Relaxed structures from a DFT study of Y on Zr's site next to interstitial H in ZrO2 (P21/c)

They can include metastable forms, forms that only their symmetry keeps from distorting, and reference structures, such as a clean host or a free molecule. Many lattices were held, and may come from another functional. Learned potentials proposed many of the starting structures, and made any amorphous part.

A supercell with the defect (1 H, 48 O, 1 Y and 23 Zr atoms), relaxed in r2SCAN:
73
Lattice="-6.0151 5.2249 5.2704 -6.0151 -5.2249 5.2704 3.43 0 10.5114" pbc="T T T"
O -3.501 0.855 3.456
Zr -1.766 -0.217 3.736
Zr -4.7 -2.849 4.18
Zr -4.674 2.374 4.158
O -2.944 -1.744 4.436
O -1.112 1.27 5.152
O -5.77 -1.257 5.374
O -0.62 -1.259 5.365
O -5.721 3.981 5.384
O -3.954 -3.423 6.132
O -3.953 1.762 6.099
Zr -2.196 -2.386 6.347
Zr -2.202 2.83 6.359
Zr -7.19 2.886 6.372
Zr -5.11 0.203 6.81
Zr 0.037 0.228 6.782
O -3.357 -0.839 7.065
O -6.692 -3.874 7.804
O -6.67 1.376 7.789
O -1.547 1.355 7.778
O -6.133 -1.345 8.031
O -1.052 -1.344 7.99
O -6.18 3.902 8.006
O -4.36 -4.352 8.732
O 0.749 0.825 8.731
O -4.362 0.865 8.733
O -9.506 0.869 8.832
Zr -7.78 -0.21 9.006
Zr -2.635 -0.214 8.999
Zr 2.508 -0.208 8.982
Zr -5.542 -2.823 9.433
Zr -5.549 2.393 9.437
O -8.948 -1.773 9.687
O -3.801 -1.738 9.714
O -3.852 3.488 9.702
O -1.979 1.24 10.416
O -7.117 1.27 10.422
O -6.638 -1.263 10.648
O -1.451 -1.277 10.633
O -4.808 -3.46 11.366
O -4.815 1.742 11.373
O 0.34 1.779 11.363
Zr -3.06 -2.404 11.632
Zr -3.086 2.808 11.622
H -0.088 -2.492 11.94
Zr -0.824 0.234 12.04
Zr -5.987 0.199 12.064
Zr -11.105 0.255 12.083
O -4.232 -0.859 12.348
O 0.929 -0.879 12.316
O -9.376 -0.845 12.334
O -4.243 4.375 12.314
O -2.405 1.305 13.037
O -7.539 1.351 13.024
O -2.478 -3.843 13.093
O -1.876 -1.357 13.247
O -7.058 -1.343 13.26
O -1.988 3.802 13.291
O -5.25 0.843 14.063
Zr -8.64 -0.223 14.269
Zr -3.488 -0.232 14.259
Zr -6.424 2.428 14.627
Zr -6.417 -2.828 14.686
O -4.657 -1.779 14.95
O -4.64 3.456 14.966
O -7.98 1.305 15.621
O -2.829 -3.971 15.698
O -2.846 1.279 15.68
O -7.565 -1.358 15.828
O -5.714 1.971 16.741
Zr -3.904 -2.393 16.896
Y -6.882 0.117 17.333
O -4.952 -0.822 17.584

A supercell with the defect (1 H, 48 O, 1 Y and 23 Zr atoms), relaxed in HSE06:
73
Lattice="-6.0151 5.2249 5.2704 -6.0151 -5.2249 5.2704 3.43 0 10.5114" pbc="T T T"
O -3.486 0.879 3.433
Zr -1.768 -0.218 3.735
Zr -4.693 -2.851 4.182
Zr -4.672 2.372 4.161
O -2.957 -1.718 4.46
O -1.098 1.273 5.144
O -5.785 -1.257 5.383
O -0.631 -1.259 5.372
O -5.731 3.979 5.394
O -3.939 -3.445 6.11
O -3.94 1.74 6.078
Zr -2.2 -2.38 6.344
Zr -2.206 2.833 6.359
Zr -7.193 2.89 6.372
Zr -5.107 0.204 6.812
Zr 0.041 0.232 6.783
O -3.369 -0.859 7.088
O -6.679 -3.875 7.796
O -6.659 1.374 7.779
O -1.536 1.354 7.77
O -6.144 -1.34 8.04
O -1.063 -1.339 7.999
O -6.194 3.902 8.012
O -4.349 -4.334 8.712
O -4.351 0.884 8.712
O 0.764 0.851 8.705
O -9.487 0.896 8.809
Zr -7.783 -0.215 9.008
Zr -2.64 -0.215 8.999
Zr 2.504 -0.209 8.979
Zr -5.537 -2.824 9.433
Zr -5.545 2.39 9.438
O -8.963 -1.751 9.714
O -3.81 -1.72 9.735
O -3.865 3.507 9.723
O -1.967 1.238 10.408
O -7.104 1.274 10.414
O -1.462 -1.283 10.644
O -6.65 -1.263 10.656
O -4.795 -3.479 11.344
O -4.801 1.722 11.35
O 0.355 1.75 11.335
Zr -3.062 -2.402 11.634
Zr -3.091 2.81 11.621
H -0.078 -2.51 11.917
Zr -0.821 0.233 12.043
Zr -5.985 0.203 12.066
Zr -11.101 0.255 12.085
O 0.915 -0.903 12.338
O -4.256 4.356 12.334
O -9.389 -0.866 12.358
O -4.244 -0.876 12.366
O -2.393 1.305 13.03
O -7.527 1.354 13.015
O -2.466 -3.843 13.088
O -1.891 -1.352 13.258
O -7.069 -1.338 13.268
O -1.999 3.803 13.299
O -5.238 0.867 14.037
Zr -8.644 -0.226 14.269
Zr -3.491 -0.234 14.255
Zr -6.425 2.429 14.625
Zr -6.416 -2.83 14.689
O -4.675 -1.752 14.974
O -4.65 3.479 14.984
O -7.969 1.304 15.611
O -2.816 -3.97 15.691
O -2.836 1.283 15.672
O -7.576 -1.363 15.836
O -5.705 1.957 16.718
Zr -3.909 -2.394 16.893
Y -6.882 0.116 17.338
O -4.977 -0.864 17.619

A supercell with the defect (1 H, 48 O, 1 Y and 23 Zr atoms), relaxed in PBEsol:
73
Lattice="-6.0151 5.2249 5.2704 -6.0151 -5.2249 5.2704 3.43 0 10.5114" pbc="T T T"
O -3.491 0.867 3.444
Zr -1.765 -0.227 3.736
Zr -4.702 -2.857 4.177
Zr -4.677 2.367 4.158
O -2.954 -1.732 4.45
O -1.109 1.269 5.15
O -5.773 -1.257 5.377
O -0.623 -1.259 5.366
O -5.722 3.982 5.386
O -3.945 -3.435 6.12
O -3.946 1.751 6.089
Zr -2.194 -2.38 6.346
Zr -2.203 2.836 6.36
Zr -7.183 2.885 6.372
Zr -5.11 0.207 6.812
Zr 0.033 0.236 6.782
O -3.365 -0.851 7.077
O -6.689 -3.876 7.802
O -6.666 1.372 7.788
O -1.546 1.354 7.777
O -6.137 -1.345 8.034
O -1.055 -1.344 7.992
O -6.186 3.901 8.008
O -4.351 -4.342 8.722
O 0.758 0.839 8.717
O -4.354 0.873 8.723
O -9.494 0.882 8.821
Zr -7.778 -0.22 9.009
Zr -2.633 -0.222 9
Zr 2.508 -0.215 8.981
Zr -5.543 -2.831 9.435
Zr -5.55 2.385 9.438
O -8.958 -1.763 9.702
O -3.809 -1.73 9.724
O -3.86 3.498 9.713
O -1.976 1.24 10.415
O -7.113 1.27 10.421
O -1.455 -1.277 10.635
O -6.642 -1.264 10.65
O 0.352 1.761 11.349
O -4.799 -3.471 11.355
O -4.805 1.731 11.36
Zr -3.057 -2.398 11.632
Zr -3.086 2.817 11.622
H -0.06 -2.451 11.916
Zr -0.828 0.24 12.041
Zr -5.988 0.205 12.065
Zr -11.106 0.262 12.084
O -9.386 -0.857 12.347
O 0.912 -0.904 12.329
O -4.254 4.365 12.325
O -4.241 -0.87 12.357
O -2.401 1.307 13.036
O -7.537 1.35 13.021
O -2.475 -3.843 13.091
O -1.883 -1.354 13.251
O -7.062 -1.343 13.263
O -1.991 3.805 13.292
O -5.24 0.855 14.046
Zr -8.638 -0.23 14.269
Zr -3.486 -0.241 14.258
Zr -6.425 2.421 14.626
Zr -6.422 -2.836 14.688
O -4.67 -1.764 14.964
O -4.646 3.467 14.976
O -7.977 1.304 15.617
O -2.826 -3.971 15.695
O -2.843 1.278 15.678
O -7.567 -1.357 15.833
O -5.712 1.97 16.727
Zr -3.9 -2.387 16.896
Y -6.884 0.127 17.337
O -4.969 -0.842 17.604

A supercell with the defect (1 H, 48 O, 1 Y and 23 Zr atoms), relaxed in RPBE:
73
Lattice="-6.0151 5.2249 5.2704 -6.0151 -5.2249 5.2704 3.43 0 10.5114" pbc="T T T"
O -3.521 0.822 3.487
Zr -1.762 -0.221 3.736
Zr -4.703 -2.854 4.18
Zr -4.676 2.37 4.158
O -2.923 -1.779 4.405
O -1.124 1.265 5.159
O -5.757 -1.254 5.365
O -0.607 -1.255 5.359
O -5.71 3.985 5.377
O -3.973 1.795 6.13
O -3.973 -3.392 6.162
Zr -2.194 -2.384 6.345
Zr -2.201 2.832 6.359
Zr -7.185 2.887 6.371
Zr -5.115 0.205 6.809
Zr 0.035 0.23 6.784
O -3.338 -0.807 7.032
O -6.705 -3.871 7.811
O -6.682 1.381 7.797
O -1.558 1.359 7.784
O -6.124 -1.351 8.024
O -1.041 -1.35 7.981
O -6.166 3.9 8.001
O -4.378 -4.382 8.762
O -4.381 0.834 8.762
O 0.731 0.795 8.762
O -9.528 0.83 8.868
Zr -7.779 -0.213 9.005
Zr -2.632 -0.218 8.997
Zr 2.51 -0.213 8.983
Zr -5.546 -2.827 9.433
Zr -5.551 2.39 9.437
O -8.928 -1.805 9.654
O -3.782 -1.769 9.684
O -3.832 3.457 9.671
O -1.992 1.238 10.42
O -7.128 1.266 10.428
O -6.627 -1.259 10.64
O -1.44 -1.271 10.625
O -4.827 -3.431 11.395
O -4.835 1.773 11.403
O 0.319 1.815 11.397
Zr -3.056 -2.403 11.63
Zr -3.083 2.81 11.622
H -0.101 -2.456 11.949
Zr -0.825 0.238 12.04
Zr -5.99 0.201 12.063
Zr -11.107 0.256 12.083
O -9.357 -0.815 12.304
O -4.215 -0.831 12.319
O 0.95 -0.846 12.284
O -4.223 4.406 12.286
O -2.416 1.307 13.042
O -7.552 1.352 13.03
O -2.487 -3.843 13.097
O -1.862 -1.363 13.238
O -7.047 -1.348 13.254
O -1.977 3.798 13.285
O -5.268 0.814 14.091
Zr -8.637 -0.224 14.269
Zr -3.488 -0.235 14.258
Zr -6.426 2.422 14.628
Zr -6.419 -2.829 14.686
O -4.64 -1.808 14.922
O -4.625 3.425 14.941
O -7.989 1.301 15.63
O -2.843 -3.975 15.704
O -2.855 1.273 15.684
O -7.552 -1.35 15.825
O -5.726 1.989 16.772
Zr -3.903 -2.388 16.897
Y -6.882 0.119 17.336
O -4.93 -0.782 17.55
